Relaxed structures: amorphous Si50Al24Y16Ca10 oxide

A learned potential made each cell by melting and quenching, and DFT then relaxed it at 0 K.

A cell of the glass, with its volume free (Al8Ca4O61Si18Y6), relaxed in r2SCAN+rVV10:
97
Lattice="10.9008 0 0 0 10.9008 0 0 0 10.9008" pbc="T T T"
Y 10.513 0.116 0.012
O 3.558 0.126 0.241
O 1.542 1.945 0.22
O 8.675 1.058 0.348
Al 4.845 9.824 0.424
O 6.215 3.925 0.52
O 4.155 8.075 0.467
Y 7.985 5.381 0.596
O 6.521 10.477 0.692
Si 2.925 1.379 0.971
O 1.2 4.432 1.132
O 6.504 6.853 1.124
O 4.109 5.56 1.184
O 3.87 2.608 1.362
Si 4.943 6.968 1.395
Al 4.875 4.008 1.634
O 9.883 5.866 1.553
O 0.668 10.06 1.679
Ca 10.286 8.082 1.98
Si 10.882 4.784 2.224
O 4.896 9.861 2.361
O 2.469 0.931 2.541
O 10.057 3.405 2.578
O 7.78 4.658 2.654
O 7.765 1.923 2.82
O 4.492 7.366 2.935
Si 1.535 10.521 2.923
Y 6.985 10.868 2.924
O 8.916 9.731 2.964
Si 8.481 3.289 3.136
O 5.072 3.903 3.338
O 2.485 9.259 3.335
Si 4.088 8.9 3.354
O 0.672 5.452 3.52
Y 3.881 2.284 4.018
O 9.391 7.474 4.145
O 0.647 0.14 4.16
O 5.565 0.814 4.435
Si 8.778 8.949 4.38
Ca 4.63 5.582 4.745
O 8.522 3.527 4.803
Ca 8.036 5.807 4.752
O 7.25 9.273 4.826
O 2.736 3.883 4.913
Al 1.696 5.286 4.921
O 4.43 8.987 4.94
O 2.647 6.795 5.057
O 9.282 1.143 5.293
Si 10.503 0.107 5.393
O 6.26 6.833 5.37
O 9.861 9.519 5.52
Al 6.019 8.463 5.941
Si 8.508 2.407 6.001
Al 3.226 8.13 5.999
Si 5.645 1.083 6.052
Ca 10.837 7.221 6.183
O 4.294 1.973 6.261
O 6.997 1.964 6.381
O 1.06 5.193 6.538
O 0.485 0.437 6.67
O 1.814 8.856 6.748
O 8.88 6.492 6.794
O 5.823 10.556 6.861
O 4.398 5.075 6.989
Y 2.659 3.708 7.212
O 4.53 8.09 7.185
O 9.246 3.017 7.269
O 7.147 8.364 7.591
Si 7.904 6.928 7.952
Si 0.741 0.923 8.167
O 1.805 2.06 8.238
Si 5.232 5.296 8.322
O 6.749 5.853 8.298
Si 1.431 8.953 8.313
Al 6.496 9.86 8.327
O 10.854 8.224 8.369
Al 4.293 8.055 8.925
O 10.271 1.263 8.977
Al 9.463 2.89 8.978
O 5.348 3.8 8.976
O 1.203 10.431 8.977
O 2.534 8.152 9.178
O 7.765 10.616 9.177
O 4.431 6.327 9.322
O 8.768 6.963 9.412
O 5.238 9.41 9.505
O 7.999 3.604 9.715
O 2.285 4.293 9.705
Si 10.175 7.75 9.811
Si 6.448 3.19 9.988
O 10.607 3.641 10.044
O 6.266 1.608 10.062
Si 7.37 0.48 10.535
Si 1.185 3.525 10.621
Y 2.471 6.256 10.607
O 0.427 6.939 10.573
O 9.776 8.983 10.761

A cell of the glass, with its volume free (Al10Ca3O65Si19Y6), relaxed in r2SCAN+rVV10:
103
Lattice="11.1996 0 0 0 11.1996 0 0 0 11.1996" pbc="T T T"
Si 6.401 1.334 0.147
O 3.862 3.43 0.189
Al 2.922 4.896 0.182
O 4.478 8.011 0.226
O 9.48 1.154 0.304
O 6.267 6.059 0.269
Al 7.399 7.463 0.656
Si 3.531 9.116 0.921
O 9.342 9.898 0.884
Si 10.102 8.417 1.04
Al 0.134 4.008 1.122
O 9.027 7.17 1.179
O 3.135 1.281 1.434
O 0.891 2.525 1.438
O 4.469 10.174 1.645
O 6.027 1.463 1.731
O 2.869 5.497 1.765
Y 6.487 4.005 1.917
O 2.62 8.344 1.997
O 6.625 8.295 1.953
Al 4.649 0.533 2.224
Si 1.736 1.599 2.408
O 8.4 3.113 2.471
O 10.572 4.663 2.501
O 10.802 8.391 2.496
Ca 9.604 0.518 2.598
Al 3.178 6.847 2.74
O 0.955 0.294 2.924
O 7.187 5.877 2.982
Si 6.416 7.312 3.18
Si 9.644 3.587 3.373
Ca 9.459 6.674 3.378
O 4.861 6.853 3.399
O 5.054 3.687 3.51
Ca 1.243 9.365 3.635
O 2.314 2.332 3.765
O 4.517 0.827 3.947
O 10.432 2.306 3.927
O 8.57 10.381 3.956
Al 4.005 2.538 4.298
O 2.364 7.042 4.298
O 3.637 9.327 4.419
O 9.244 4.643 4.529
O 7.218 8.018 4.452
Si 7.685 9.547 4.957
Al 4.642 10.605 5.028
Y 5.195 5.25 5.255
Si 3.257 7.99 5.274
Y 0.671 1.457 5.418
O 6.309 10.289 5.454
O 3.958 3.248 5.882
O 0.958 10.573 5.862
Si 8.648 4.919 6.016
O 7.085 5.023 5.996
O 4.484 7.251 6.007
O 9.346 6.427 6.185
O 8.76 9.113 6.222
O 2.32 8.436 6.521
O 3.877 11.083 6.507
O 10.1 1.276 6.789
O 7.485 1.54 6.859
O 9.222 3.748 6.943
Al 2.383 10.22 7.041
Si 9.027 7.728 7.1
O 1.7 1.481 7.347
Si 8.851 2.19 7.379
O 4.589 5.102 7.428
Si 4.135 3.553 7.519
Y 10.461 10.456 7.583
Y 5.818 0.457 7.653
Y 3.597 7.043 8.036
O 7.752 7.423 8.001
O 10.342 8.158 7.963
O 4.948 2.383 8.201
O 2.686 3.721 8.299
O 6.514 9.778 8.368
O 3.575 9.371 8.544
Si 1.792 2.403 8.625
O 1.257 10.24 8.564
O 8.863 2.261 8.983
O 0.354 3.086 8.998
Si 6.851 8.377 8.982
O 10.856 5.753 9.087
O 5.527 7.353 9.177
O 1.743 7.748 9.29
Al 11.196 7.444 9.36
O 9.453 10.565 9.431
Si 2.261 9.32 9.472
Si 11.188 4.405 9.818
O 2.371 1.658 9.983
O 3.785 5.851 10.19
O 7.524 8.392 10.428
Al 8.89 2.572 10.636
Si 5.052 6.745 10.633
O 4.915 1.115 10.664
O 7.281 0.067 10.89
O 10.925 8.152 10.9
Si 8.914 10.93 10.866
O 10.071 3.902 10.975
O 1.165 4.697 10.998
O 2.534 9.782 11
Si 3.539 1.909 11.054
O 7.169 2.765 11.114

A cell of the glass, with its volume free (Al8Ca4O61Si18Y6), relaxed in r2SCAN+rVV10:
97
Lattice="10.6456 0 0 0 10.6456 0 0 0 10.6456" pbc="T T T"
O 5.186 3.667 0.089
O 1.334 6.467 0.181
O 1.274 3.591 0.294
Al 2.244 5.036 0.389
Al 5.219 8.953 0.531
O 6.564 1.624 0.58
O 3.827 7.926 0.673
O 10.338 8.486 0.775
Si 7.375 0.225 0.867
Si 1.676 2.173 0.923
O 9.596 5.447 1.132
O 0.502 1.11 1.212
Si 6.167 3.088 1.215
Si 9.162 3.846 1.154
O 7.22 6.828 1.415
O 7.546 3.932 1.506
O 6.447 9.734 1.573
O 3.111 5.497 1.816
O 8.511 0.508 1.94
Al 2.929 7.271 2.025
O 2.546 2.472 2.273
O 9.673 2.98 2.415
Al 8.544 6.291 2.387
Si 10.605 8.547 2.429
Al 10.031 1.148 2.694
O 5.662 2.995 2.74
O 1.436 7.94 2.749
O 9.354 7.692 3.087
O 10.361 9.992 3.118
O 2.717 10.533 3.205
O 4.045 7.83 3.317
Y 3.877 4.226 3.359
Si 2.408 1.375 3.527
O 8.374 5.31 3.818
O 5.452 5.601 3.773
Y 7.807 9.868 3.79
O 0.876 1.705 4.007
Y 7.682 3.274 4.016
O 6.18 0.653 4.137
Si 5.215 7.123 4.171
O 8.92 1.303 4.274
O 6.646 7.915 4.267
O 3.623 2.043 4.448
O 2.339 5.378 4.47
Ca 2.591 8.945 4.665
Si 4.941 1.145 5
Al 10.288 1.671 5.279
Y 7.986 6.623 5.498
O 9.84 3.328 5.701
O 4.548 7.172 5.709
O 4.191 10.537 5.723
O 8.762 9.014 5.844
O 5.592 2.3 6.019
O 6.846 4.569 5.994
Si 2.624 5.151 5.992
O 4.074 4.424 6.127
O 0.135 0.319 6.203
O 0.647 8.408 6.283
O 10.268 5.918 6.417
Si 5.54 3.841 6.581
O 1.568 4.013 6.63
Si 10.113 9.572 6.583
Si 10.582 4.304 6.709
O 2.19 6.441 6.943
Si 0.668 7.019 7.139
O 6.698 7.431 7.169
Si 5.083 7.313 7.254
Al 4.582 10.276 7.398
O 6.252 10.52 7.699
O 4.221 8.606 7.79
O 8.434 2.158 8.028
O 5.398 3.681 8.211
O 9.777 9.558 8.162
O 3.535 0.793 8.257
O 10.295 4.075 8.275
O 4.643 6.137 8.255
Y 7.629 9.067 8.381
Ca 2.242 2.855 8.623
O 0.384 7.207 8.677
Ca 6.505 1.705 8.875
Si 9.646 2.668 8.892
O 0.278 1.665 9.013
Ca 2.772 7.544 9.343
Si 5.003 4.828 9.404
O 3.324 4.785 9.655
O 1.984 9.768 9.714
Si 3.199 0.176 9.752
O 8.625 7.08 9.759
O 6.425 5.539 9.855
O 6.288 8.147 9.994
Y 10.506 10.377 10.074
O 8.074 10.498 10.1
O 4.611 10.338 10.306
O 9.185 3.091 10.393
Al 10.322 6.919 10.393
O 2.733 1.553 10.506
Si 7.163 6.833 10.46

A cell of the glass, with its volume free (Al9Ca4O61Si18Y5), relaxed in r2SCAN+rVV10:
97
Lattice="10.7489 0 0 0 10.7489 0 0 0 10.7489" pbc="T T T"
O 10.676 4.818 0.152
O 4.449 3.211 0.443
O 5.356 10.533 0.839
O 8.776 0.392 1.033
O 1.2 1.18 0.97
O 6.964 2.808 0.989
Si 5.186 6.695 0.958
O 6.032 8.111 1.166
Al 2.336 8.012 1.281
O 5.763 5.248 1.366
O 3.694 6.959 1.372
O 2.499 9.779 1.37
Si 5.686 3.602 1.484
O 9.609 2.995 1.561
Si 9.995 4.604 1.603
Al 8.222 1.895 1.697
O 8.825 5.737 1.802
Si 5.716 9.513 2.042
Si 1.704 0.2 2.153
O 1.221 7.704 2.574
O 9.415 8.149 2.757
O 0.165 4.757 2.935
O 7.036 9.904 2.857
Si 8.54 6.78 3.046
O 0.441 10.232 3.022
O 5.512 3.105 3.06
O 4.532 9.236 3.09
O 2.534 1.113 3.205
O 6.984 7.049 3.284
Si 0.129 8.602 3.304
O 8.106 1.45 3.403
O 3.142 4.295 3.639
O 4.16 6.783 3.969
Si 7.516 0.085 4.08
Al 2.812 2.616 4.063
Y 10.286 1.358 4.314
Si 4.152 8.361 4.388
O 1.148 2.928 4.51
Si 0.086 4.196 4.462
O 8.959 6.164 4.497
Si 3.765 5.366 4.641
Si 5.621 3.185 4.717
O 8.915 10.32 4.78
O 9.54 3.333 4.917
O 5.298 4.801 5.023
O 0.07 8.416 4.969
O 2.775 8.804 5.019
O 6.446 0.139 5.238
O 4.227 2.394 5.24
Y 6.743 6.576 5.336
O 5.35 8.405 5.514
O 6.814 2.811 5.647
O 0.4 5.354 5.553
Al 9.524 9.179 5.911
O 3.001 5.651 6.037
Al 9.647 6.241 6.205
O 0.146 0.825 6.323
Y 1.721 7.483 6.285
O 8.448 7.842 6.352
Al 5.63 9.92 6.423
O 8.218 5.338 6.804
O 2.323 2.4 6.915
O 4.335 0.088 7.041
Al 3.965 1.74 7
Ca 8.444 3.021 7.094
Si 0.941 1.71 7.416
Ca 1.593 4.568 7.598
O 0.026 6.566 7.621
O 9.648 9.506 7.623
O 5.944 6.088 7.693
O 6.54 9.232 7.762
O 0.016 2.958 7.969
Al 8.154 8.594 8.114
O 1.473 8.92 8.095
O 3.427 7.246 8.168
Si 7.507 5.593 8.279
Si 4.638 6.233 8.649
O 1.349 0.754 8.703
O 4.435 2.288 8.663
Al 0.19 10.135 8.683
O 8.127 6.968 8.927
O 7.571 4.207 8.996
O 3.904 4.85 8.965
Si 2.583 8.357 9.125
O 9.65 0.805 9.371
O 3.652 9.423 9.612
Si 3.81 3.382 9.687
O 2.234 3.139 9.82
O 7.982 9.47 9.806
Ca 10.343 6.914 9.904
Y 5.808 9.239 9.87
O 5.264 6.866 10.016
Y 0.178 2.528 10.304
O 1.838 7.597 10.348
O 10.464 9.382 10.28
Ca 3.175 0.68 10.449
Si 9.162 10.404 10.431

A cell of the glass, with its volume free (Al9Ca3O65Si19Y7), relaxed in r2SCAN+rVV10:
103
Lattice="11.2373 0 0 0 11.2373 0 0 0 11.2373" pbc="T T T"
O 8.231 1.869 0.365
Al 1.636 1.995 0.481
Si 8.897 9.673 0.589
O 10.306 6.136 0.671
O 0.21 8.497 0.741
O 1.239 3.709 0.768
O 7.346 10.026 0.799
O 6.255 4.222 0.863
O 6.015 7.392 1.063
Y 2.467 7.926 1.07
O 9.727 10.981 1.064
O 2.429 10.043 1.268
Si 9.003 1.146 1.563
Si 10.387 7.43 1.584
O 9.046 8.428 1.654
O 8.655 4.249 1.993
O 1.864 6.02 2.045
O 1.724 1.21 2.051
O 10.189 2.165 2.102
Si 1.354 4.503 2.162
Si 7.004 4.23 2.271
Si 1.927 10.874 2.544
Si 5.868 6.907 2.6
O 8.194 0.707 2.924
Si 9.804 3.548 2.875
O 11.164 4.391 2.94
O 4.274 6.697 2.865
O 6.791 5.684 3.011
O 2.506 3.894 3.126
O 10.855 7.312 3.095
O 2.294 8.373 3.234
O 6.614 3.053 3.254
Y 7.579 9.861 3.306
O 0.57 10.616 3.442
O 6.189 8.196 3.543
Al 3.182 5.488 3.647
O 3.176 10.95 3.692
Al 1.076 7.385 4.014
Y 4.119 8.842 4.163
Ca 1.786 2.046 4.288
O 9.243 3.279 4.375
O 4.229 2.179 4.542
O 5.851 10.954 4.463
Y 7.284 1.756 4.746
O 9.15 9.397 4.661
Al 10.859 9.897 4.735
Al 4.301 0.477 4.837
O 1.997 6.132 4.788
O 4.307 4.878 4.875
Si 4.725 3.445 5.431
O 0.601 8.522 5.357
O 0.346 2.885 5.663
Si 10.047 3.159 5.846
O 6.25 3.276 5.95
O 3.522 8.259 6.096
O 10.903 10.942 6.16
O 3.313 0.29 6.298
O 9.186 1.761 6.281
Al 1.829 8.398 6.588
Ca 8.418 8.302 6.702
O 9.542 4.339 6.768
Ca 2.978 5.391 6.777
O 4.01 3.271 6.928
Si 9.763 0.41 7.012
O 6.316 1.064 7.081
O 8.442 10.672 7.101
O 6.204 9.523 7.285
O 1.483 6.93 7.485
O 7.502 6.309 7.633
Al 5.572 2.671 7.668
Si 6.91 10.93 7.733
Si 2.69 11.195 7.741
O 4.813 6.466 7.798
O 2.219 9.63 7.79
O 10.011 6.838 7.911
Al 8.976 5.348 8.036
Y 4.417 8.632 8.169
O 1.523 0.928 8.286
O 6.245 4.159 8.424
Si 6.151 5.775 8.383
O 10.188 0.782 8.528
Si 0.273 6.687 8.545
O 3.897 11.155 8.875
O 0.422 5.268 9.259
O 7.116 11.086 9.311
Si 0.326 0.739 9.383
O 5.262 2.112 9.384
O 8.797 4.427 9.544
O 0.517 7.972 9.526
O 6.219 6.191 9.976
O 5.85 8.786 10.038
Si 4.273 1.022 10.108
O 0.525 10.522 10.11
Y 7.032 3.259 10.429
O 9.492 9.188 10.392
O 0.274 1.873 10.53
Si 11.13 9.092 10.457
O 2.984 1.722 10.703
O 3.85 7.405 10.658
Al 6.322 10.373 10.663
Y 10.563 4.29 10.787
Si 5.46 7.374 10.787
O 5.072 0.169 11.202

A cell of the glass, with its volume free (Al9Ca4O61Si18Y5), relaxed in r2SCAN+rVV10:
97
Lattice="11.0445 0 0 0 11.0445 0 0 0 11.0445" pbc="T T T"
O 3.367 0.379 0.225
O 8.67 5.433 0.204
O 4.323 8.443 0.19
O 3.008 4.631 0.402
Y 6.556 4.855 0.41
Al 10.974 10.714 0.699
O 9.667 0.812 1.021
O 5.134 3.328 1.176
O 9.749 3.221 1.256
Al 9.845 4.962 1.415
Y 4.849 1.137 1.539
Si 0.935 6.824 1.456
Si 3.653 3.845 1.688
O 0.529 5.258 1.706
O 2.489 7.183 1.68
Si 3.763 8.161 1.66
O 0.927 10.352 2.02
O 2.822 2.538 2.081
Al 9.275 1.929 2.356
O 3.445 9.616 2.375
O 7.55 1.835 2.695
O 6.558 5.372 2.706
O 0.116 7.517 2.67
O 4.81 7.506 2.727
O 3.76 4.839 2.956
O 9.159 5.269 2.996
Si 2.073 10.127 3.104
O 5.546 0.195 3.364
Ca 1.062 3.417 3.365
Al 5.013 5.915 3.438
Si 7.866 6.086 3.49
O 7.649 7.642 3.465
O 10.216 2.284 3.729
Si 6.956 0.823 3.798
O 2.514 0.426 3.9
O 7.877 10.518 3.875
Ca 6.007 8.958 4.069
Si 0.251 8.124 4.156
O 1.623 9.007 4.181
O 9.997 9.064 4.196
Si 8.83 9.763 4.972
O 7.859 5.514 5.089
O 6.812 1.592 5.245
Ca 9.184 3.568 5.18
O 5.346 6.147 5.154
Si 2.664 0.912 5.44
O 1.87 2.359 5.458
O 0.251 7.194 5.454
O 0.263 4.363 5.577
O 4.172 1.442 5.745
O 9.524 10.974 5.773
O 7.837 8.948 5.97
Si 6.565 5.635 6.079
Si 5.637 1.11 6.31
Si 1.358 3.563 6.416
O 2.118 10.841 6.42
O 5.76 10.562 6.48
O 6.468 4.117 6.69
O 2.551 4.688 6.707
O 9.381 2.092 7.065
Si 9.513 0.442 7.282
Al 7.016 9.692 7.335
Y 0.363 6.464 7.359
O 6.863 6.549 7.39
O 5.883 1.853 7.748
O 0.732 2.951 7.801
O 9.767 4.569 7.943
Al 1.337 10.281 7.872
O 10.858 0.077 8.037
Si 3.433 5.15 8.023
O 4.105 6.602 7.973
Si 6.007 3.442 8.124
O 8.198 10.835 8.052
Si 10.167 3.018 8.196
O 4.511 4.023 8.417
O 1.045 8.594 8.37
Al 5.659 7.146 8.594
O 6.038 8.879 8.562
O 9.897 7.266 8.736
O 2.491 10.981 9.046
O 2.187 5.15 9.094
Y 8.379 5.816 9.122
O 6.974 3.796 9.354
O 9.656 2.255 9.538
Al 10.928 8.305 9.744
O 2.703 2.551 9.861
O 6.318 6.402 10.013
Y 4.628 10.071 9.955
Si 2.319 1.026 10.244
Ca 8.243 0.143 10.338
Si 2.065 4.012 10.279
O 0.523 3.769 10.554
O 10.239 9.699 10.555
O 0.807 1.034 10.881
O 6.091 0.161 11.003
Al 10.598 2.372 11.001
O 0.478 7.295 11.041
